Relaxed point defects in LiCo3Al4 (Im-3m)

Each is one defect in a periodic cell, named by the atoms that it adds and removes. Nearby atoms may have rearranged, and its site needn't be the most stable one. Unless it was free, the lattice is the bulk crystal's, which may come from another functional.

One Li vacancy (Al32Co24Li7), relaxed in r2SCAN:
63
Lattice="5.779 5.779 5.6483 -5.779 5.779 5.6483 -5.779 -5.779 5.6483" pbc="T T T"
Al -1.388 -1.388 1.364
Al -1.388 1.388 1.364
Al 1.388 1.388 1.364
Li -2.89 -2.89 2.824
Co -2.877 0 2.815
Li -2.89 2.89 2.824
Co 0 2.877 2.815
Li 2.89 2.89 2.824
Co 0 0 2.869
Al -1.452 -1.452 4.238
Al -4.33 -1.444 4.232
Al -4.33 1.444 4.232
Al -1.452 1.452 4.238
Al 1.452 1.452 4.238
Al -1.444 4.33 4.232
Al 1.444 4.33 4.232
Co -5.779 -2.854 5.648
Co -2.906 -2.906 5.648
Li -5.779 0 5.648
Co -2.891 0 5.648
Li 0 0 5.648
Co -5.779 2.854 5.648
Co -2.906 2.906 5.648
Co 0 2.891 5.648
Co 2.906 2.906 5.648
Co -2.854 5.779 5.648
Li 0 5.779 5.648
Co 2.854 5.779 5.648
Al -4.391 4.391 7.013
Al -1.452 -1.452 7.058
Al -7.228 -1.444 7.065
Al -4.33 -1.444 7.065
Al -7.228 1.444 7.065
Al -4.33 1.444 7.065
Al -1.452 1.452 7.058
Al 1.452 1.452 7.058
Al -1.444 4.33 7.065
Al 1.444 4.33 7.065
Al -1.444 7.228 7.065
Al 1.444 7.228 7.065
Co 0 0 8.427
Co -5.779 0 8.472
Co -2.877 0 8.482
Co -5.779 2.902 8.463
Li -2.89 2.89 8.472
Co 0 2.877 8.482
Co -2.902 5.779 8.463
Co 0 5.779 8.472
Al -1.388 -1.388 9.932
Al -7.223 1.449 9.88
Al -4.335 1.449 9.88
Al -1.388 1.388 9.932
Al 1.388 1.388 9.932
Al -4.327 4.327 9.887
Al -1.449 4.335 9.88
Al -1.449 7.223 9.88
Co -5.779 2.888 11.297
Co -2.873 2.873 11.297
Co -2.888 5.779 11.297
Al -4.327 4.327 12.707
Co -5.779 2.902 14.13
Co -2.902 5.779 14.13
Al -4.391 4.391 15.58

One Co vacancy (Al32Co23Li8, net moment 1.2 μB), relaxed in r2SCAN:
63
Lattice="5.779 5.779 5.6483 -5.779 5.779 5.6483 -5.779 -5.779 5.6483" pbc="T T T"
Al -1.446 -1.446 1.419
Co 0 0 2.824
Li -2.89 2.89 2.824
Co -2.89 -0.027 2.857
Li 2.89 2.89 2.854
Al 1.446 1.446 4.23
Al -1.435 1.455 4.229
Al -1.435 4.324 4.229
Al -4.346 -4.346 4.273
Al -4.346 -1.433 4.273
Al -1.433 -1.433 4.273
Co -2.89 0.038 5.648
Li 0.007 0.007 5.648
Co -2.89 2.89 5.648
Co 0.008 2.89 5.648
Co 2.89 2.89 5.648
Co -2.89 5.741 5.648
Li 0.007 5.772 5.648
Co 2.89 5.771 5.648
Li 5.772 5.772 5.648
Al -4.346 -4.346 7.024
Al -4.346 -1.433 7.024
Al -1.433 -1.433 7.024
Al -7.225 1.446 7.067
Al 1.446 1.446 7.067
Al -4.344 1.455 7.068
Al -1.435 1.455 7.068
Al -4.344 4.324 7.068
Al -1.435 4.324 7.068
Al 1.446 4.333 7.067
Al 1.455 7.215 7.068
Al 4.324 7.215 7.068
Co -5.752 -2.89 8.439
Co -2.89 -0.027 8.439
Li 2.89 2.89 8.443
Co -2.89 5.806 8.439
Co -8.669 0.027 8.506
Co -5.779 0 8.472
Co 0 0 8.472
Co -5.806 2.89 8.506
Li -2.89 2.89 8.472
Co 0.027 2.89 8.506
Co 0 5.779 8.472
Al -4.333 -1.446 9.878
Al -1.446 -1.446 9.878
Al -7.212 1.433 9.921
Al -4.324 1.435 9.877
Al -1.455 1.435 9.877
Al -4.324 4.344 9.877
Al -1.455 4.344 9.877
Al -1.446 7.225 9.878
Al 1.435 7.234 9.877
Al 1.435 10.103 9.877
Co -5.741 2.89 11.297
Co -2.89 2.89 11.297
Co -0.038 2.89 11.297
Co -2.89 5.787 11.297
Li -0.007 5.786 11.297
Co -0.008 8.669 11.297
Al -7.212 1.433 12.672
Al -4.324 4.344 12.716
Al -1.455 4.344 12.716
Co -5.806 2.89 14.088

One Al vacancy (Al31Co24Li8), relaxed in r2SCAN:
63
Lattice="5.779 5.779 5.6483 -5.779 5.779 5.6483 -5.779 -5.779 5.6483" pbc="T T T"
Al -1.387 -1.386 1.359
Al -1.348 1.389 1.362
Li 1.386 1.387 1.362
Co -0.028 -0.027 2.896
Al -1.454 -1.453 4.237
Al 1.436 1.437 4.219
Al -1.452 1.452 4.237
Al -4.39 -4.389 4.329
Co -2.883 -2.882 5.622
Co -2.891 0.008 5.648
Co -2.908 2.9 5.648
Co 2.901 2.902 5.642
Co -2.822 5.754 5.623
Li -0.005 -0.004 5.651
Co 0.002 2.89 5.653
Al -4.391 4.432 7.011
Al -4.343 -1.456 7.05
Al -1.457 -1.456 7.06
Al -4.333 1.446 7.061
Al 1.449 1.45 7.058
Al -1.451 1.451 7.059
Al -1.441 4.328 7.063
Al 1.447 4.33 7.061
Li -2.931 -2.93 8.428
Co 0 0.002 8.431
Co -5.805 -2.879 8.481
Co -5.779 0.009 8.469
Co -2.879 0 8.478
Co -5.778 2.898 8.458
Li -2.895 2.893 8.466
Co 0.002 2.875 8.476
Li 2.884 2.885 8.474
Co -2.88 5.754 8.481
Co 0.008 5.78 8.469
Co 2.897 5.782 8.458
Al -7.222 -1.451 9.876
Al -4.333 -1.455 9.871
Al -1.399 -1.398 9.92
Al -4.334 1.449 9.878
Al -1.386 1.389 9.934
Al -7.222 1.451 9.878
Al -4.329 4.328 9.886
Al -1.452 4.337 9.876
Al 1.45 4.338 9.878
Al -1.456 7.226 9.871
Al 1.448 7.225 9.878
Li -5.774 -0.003 11.291
Co -2.923 0 11.293
Co -5.772 2.889 11.297
Co -2.88 2.872 11.296
Co -0.026 2.959 11.271
Co -2.891 5.782 11.301
Li -0.004 5.785 11.291
Co -0.002 8.636 11.293
Al -7.236 1.437 12.699
Al -4.334 1.447 12.709
Al -4.329 4.329 12.707
Al -1.452 4.34 12.711
Al -1.45 7.227 12.709
Co -5.78 2.901 14.126
Li -2.887 2.885 14.114
Co -2.905 5.782 14.124
Al -4.391 4.394 15.582
